Relaxed surfaces of Sc8ZrN6 (R-3)

Miller indices refer to the conventional cell with roughly a = 5.6 Å, c = 23.8 Å. A slab's termination, or an adsorbate's site, needn't be the most stable one. Unless it was free, the lattice is the bulk crystal's, which may come from another functional.

A (0001) slab (12 N, 16 Sc and 2 Zr atoms), relaxed in r2SCAN+rVV10:
30
Lattice="5.5628 0 0 -2.7814 4.8175 0 0 0 27.8787" pbc="T T F"
Sc 3.694 0 7.493
Sc 0.935 1.618 7.493
Sc -1.847 3.199 7.493
N 1.858 0 8.656
N -0.929 1.609 8.656
N 1.852 3.208 8.656
Zr 0 0 9.974
Sc 2.781 1.606 9.982
Sc 0 3.212 9.981
N 3.706 0 11.34
N 0.929 1.608 11.34
N -1.853 3.209 11.34
Sc -0.932 1.616 12.475
Sc 1.848 3.203 12.475
Sc -0.916 4.817 12.475
Sc 3.715 0.009 15.404
Sc 0.932 1.596 15.404
Sc 3.698 3.212 15.404
N 1.853 0.003 16.538
N 4.634 1.603 16.538
N 1.857 3.211 16.538
Sc 0 0 17.898
Sc 2.781 1.606 17.897
Zr 0 3.212 17.905
N 3.711 0.003 19.222
N 0.929 1.602 19.222
N 3.705 3.212 19.222
Sc 1.847 0.013 20.386
Sc 4.628 1.593 20.386
Sc 1.869 3.211 20.386

A (11-29) slab (36 N, 48 Sc and 6 Zr atoms), relaxed in r2SCAN+rVV10:
90
Lattice="9.635 0 0 -1.6058 11.4922 0 0 0 30.7434" pbc="T T F"
Sc 6.424 2.216 7.611
Sc -0.001 2.319 7.642
Sc 3.213 2.317 7.642
N 1.606 2.449 8.932
N 4.814 2.463 8.941
N 8.034 2.463 8.941
Sc 1.607 0.21 9.312
Sc 4.808 0.192 9.309
Sc 8.038 0.192 9.309
Zr 6.424 2.527 10.541
Sc -0.012 2.571 10.554
Sc 3.224 2.571 10.554
N 0.002 0.404 10.835
N 3.21 0.405 10.835
N 6.424 0.416 10.859
Sc 1.623 9.728 11.31
Sc 8.013 9.728 11.31
Sc 4.817 9.753 11.301
N 1.607 2.897 12.066
N 4.819 2.895 12.066
N 8.028 2.895 12.065
Zr 1.606 0.665 12.422
Sc 4.81 0.667 12.431
Sc 8.038 0.667 12.431
N 0 9.903 12.79
N 3.213 9.907 12.792
N 6.422 9.907 12.792
Sc 0 7.747 13.28
Sc 3.198 7.722 13.298
Sc 6.437 7.723 13.298
Sc -0.006 3.24 13.431
Sc 3.218 3.239 13.433
Sc 6.424 3.211 13.457
N 0.005 1.018 14.02
N 3.206 1.018 14.02
N 6.424 1.013 14.026
Sc 1.607 10.2 14.382
Zr 4.818 10.198 14.382
Sc 8.028 10.2 14.382
N 1.607 7.932 14.745
N 4.817 7.932 14.741
N 8.028 7.932 14.745
Sc 1.616 5.777 15.304
Sc 4.817 5.792 15.282
Sc 8.019 5.777 15.304
Sc 4.807 1.196 15.44
Sc 8.04 1.197 15.439
Sc 1.606 1.182 15.461
N 0 10.534 16.002
N 3.21 10.534 15.998
N 6.425 10.534 15.999
Zr 0 8.268 16.362
Sc 3.21 8.266 16.361
Sc 6.425 8.266 16.361
N 0 5.96 16.717
N 3.217 5.955 16.723
N 6.418 5.955 16.723
Sc 3.205 3.735 17.31
Sc 6.429 3.734 17.312
Sc -0.001 3.763 17.286
Sc 1.62 10.744 17.445
Sc 8.016 10.743 17.445
Sc 4.817 10.719 17.464
N 1.604 8.559 17.952
N 4.817 8.563 17.953
N 8.03 8.559 17.952
Sc 1.613 6.306 18.313
Zr 4.817 6.309 18.321
Sc 8.021 6.306 18.313
N 1.604 4.078 18.678
N 4.817 4.077 18.677
N 8.03 4.079 18.679
Sc 0 8.713 19.443
Sc 3.195 8.738 19.433
Sc 6.439 8.738 19.434
N 0 6.558 19.884
N 3.213 6.569 19.908
N 6.421 6.569 19.909
Zr 0 4.447 20.202
Sc 3.199 4.402 20.19
Sc 6.435 4.403 20.19
Sc 1.615 6.782 21.434
Sc 4.817 6.764 21.432
Sc 8.02 6.782 21.435
N 1.609 4.511 21.802
N 4.817 4.524 21.812
N 8.025 4.511 21.802
Sc 3.21 4.657 23.101
Sc 6.424 4.654 23.102
Sc 0 4.757 23.132

A (10-17) slab (24 N, 32 Sc and 4 Zr atoms), relaxed in r2SCAN+rVV10:
60
Lattice="5.5628 0 0 -2.7814 13.7405 0 0 0 29.2433" pbc="T T F"
Sc 4.95 0.136 7.571
Sc 1.922 1.485 8.435
N -1.727 13.348 8.528
N 3.775 0.712 9.315
Sc 4.677 2.778 9.311
Sc 0.056 12.551 9.584
Sc 1.886 4.087 10.244
N 0.972 2.103 10.292
Zr -2.74 13.73 10.473
N 1.798 11.797 10.708
N 3.744 3.41 11.198
Sc -0.899 5.399 11.182
Sc 2.819 1.348 11.382
Sc -2.156 10.861 11.493
N -0.942 12.851 11.491
N 0.937 4.737 12.117
Sc 1.88 6.759 12.123
Sc 0.022 2.639 12.277
N 4.648 0.532 12.486
Sc 0.857 12.243 12.488
N 3.714 6.049 13.059
Sc -0.945 8.032 13.082
Zr 2.792 3.956 13.194
N 1.865 1.84 13.378
Sc -1.835 13.596 13.407
N 0.935 7.347 13.98
Sc 1.862 9.322 14.023
Sc 0.008 5.27 14.144
Sc 3.728 1.188 14.32
N 4.644 3.181 14.296
N 3.701 8.642 14.948
Sc -0.947 10.635 14.924
Sc 2.773 6.553 15.099
Sc 0.919 2.501 15.22
N 1.846 4.477 15.264
Sc 1.835 11.968 15.836
N 0.917 9.983 15.866
Zr -0.011 7.867 16.049
Sc 3.726 3.792 16.162
N -0.932 5.774 16.185
N -1.867 11.291 16.758
Sc -0.857 13.32 16.755
Sc 2.759 9.185 16.966
Sc 0.901 5.064 17.121
N 1.844 7.087 17.126
Sc 4.937 0.963 17.75
N 0.942 12.713 17.753
Sc -0.038 10.476 17.862
N -0.962 8.413 18.046
Sc 3.68 6.424 18.062
N 0.983 0.027 18.535
Zr 2.74 11.834 18.77
Sc 0.895 7.736 19
N 1.809 9.72 18.951
Sc -0.056 13.013 19.659
Sc 3.667 9.045 19.932
N -0.993 11.111 19.929
N 1.727 12.216 20.715
Sc 0.859 10.339 20.809
Sc -2.168 11.687 21.672

A (11-26) slab (30 N, 40 Sc and 5 Zr atoms), relaxed in r2SCAN+rVV10:
75
Lattice="9.635 0 0 3.2117 9.6638 0 0 0 30.0154" pbc="T T F"
Sc 11.241 6.692 7.606
Sc 4.817 6.793 7.613
Sc 8.031 6.791 7.613
N 3.216 7.236 8.842
N 6.424 7.224 8.835
N 9.632 7.236 8.842
Sc 3.223 5.123 9.74
Sc 6.424 5.141 9.738
Sc 9.623 5.122 9.741
Sc 4.805 7.727 10.381
Sc 8.042 7.728 10.381
Zr 11.241 7.681 10.382
N 4.821 5.69 11.168
N 8.026 5.691 11.168
N 11.241 5.703 11.189
N 3.21 8.418 11.77
N 6.423 8.42 11.772
N 9.637 8.418 11.77
Sc 1.605 3.684 12.132
Sc 4.803 3.657 12.151
Sc 8.045 3.658 12.15
Zr 6.423 6.326 12.643
Sc 3.222 6.329 12.651
Sc 9.625 6.329 12.651
Sc 4.81 9.088 13.009
Sc 8.036 9.086 13.01
Sc 11.241 9.067 13.041
N 3.211 4.216 13.529
N 6.423 4.212 13.524
N 9.635 4.216 13.529
N 4.822 7.065 14.116
N 8.024 7.065 14.116
N 11.241 7.06 14.127
Sc 6.423 2.25 14.542
Sc 3.223 2.239 14.564
Sc 9.623 2.239 14.564
Sc 4.816 4.919 15.008
Sc 8.031 4.918 15.008
Zr 11.241 4.918 15.008
Sc 3.223 7.598 15.451
Sc 6.423 7.587 15.474
Sc 9.623 7.597 15.451
N 1.606 2.777 15.888
N 4.823 2.771 15.899
N 8.024 2.772 15.9
N 3.211 5.62 16.486
N 6.423 5.624 16.491
N 9.636 5.62 16.486
Sc 8.036 0.749 17.006
Sc 1.605 0.769 16.975
Sc 4.811 0.75 17.005
Sc 3.221 3.508 17.365
Zr 6.424 3.511 17.372
Sc 9.625 3.508 17.365
Sc 4.802 6.179 17.865
Sc 8.044 6.179 17.864
Sc 11.241 6.153 17.883
N 3.21 1.419 18.245
N 6.423 1.417 18.243
N 9.637 1.419 18.246
N 1.606 4.133 18.827
N 4.821 4.146 18.847
N 8.025 4.147 18.848
Sc 4.805 2.109 19.635
Sc 8.041 2.109 19.634
Zr 1.606 2.155 19.633
Sc 3.223 4.714 20.275
Sc 6.423 4.696 20.278
Sc 9.624 4.714 20.275
N 3.215 2.6 21.173
N 6.423 2.612 21.18
N 9.631 2.6 21.173
Sc 4.816 3.046 22.402
Sc 8.03 3.044 22.402
Sc 1.605 3.145 22.409

A (11-23) slab (24 N, 32 Sc and 4 Zr atoms), relaxed in r2SCAN+rVV10 with the first 24 atoms held:
60
Lattice="8.5299 0 0 1.8139 9.4627 0 0 0 28.0452" pbc="T T F"
Sc 6.599 0.372 12.674
Sc 1.392 1.367 12.747
Sc 4.297 2.446 12.711
Sc 7.207 3.512 12.657
Zr 4.902 5.601 12.711
Sc 7.816 6.688 12.655
Sc 5.508 8.755 12.711
Sc 1.988 4.514 12.766
Sc 2.598 7.689 12.764
N 4.937 0.688 14.028
N 2.451 2.803 14.013
N 5.539 3.841 14.033
N 3.054 5.955 14.017
N 6.145 7 14.032
N 3.659 9.106 14.013
Zr 3.088 1.043 15.334
Sc 6.002 2.13 15.279
Sc 3.694 4.197 15.335
Sc 6.599 5.277 15.298
Sc 4.297 7.352 15.334
Sc 7.207 8.417 15.281
Sc 0.784 3.132 15.388
Sc 1.392 6.272 15.371
Sc 1.988 9.419 15.39
Sc 3.34 0.994 7.713
Sc 4.046 4.128 7.7
Sc 4.651 7.285 7.7
N 4.421 2.423 8.805
N 5.012 5.58 8.805
N 5.631 8.73 8.805
Sc 2.534 2.796 10.113
Sc 3.164 5.934 10.1
Sc 3.74 9.081 10.112
Zr 4.852 0.705 10.234
Sc 5.502 3.84 10.228
Sc 6.111 7.015 10.228
N 3.084 1.044 11.39
N 3.674 4.204 11.378
N 4.279 7.352 11.377
N 6.077 2.101 11.475
N 6.689 5.257 11.481
N 7.288 8.418 11.475
N 1.301 1.387 16.564
N 1.914 4.543 16.57
N 2.516 7.688 16.57
N 4.316 2.44 16.667
N 4.906 5.6 16.655
N 5.526 8.754 16.668
Sc 2.489 2.804 17.817
Zr 3.139 5.939 17.812
Sc 3.694 9.092 17.818
Sc 4.826 0.71 17.945
Sc 5.456 3.848 17.933
Sc 6.064 7.025 17.933
N 2.979 1.064 19.24
N 3.569 4.221 19.24
N 4.173 7.376 19.24
Sc 3.945 2.516 20.345
Sc 4.65 5.649 20.332
Sc 5.154 8.822 20.345
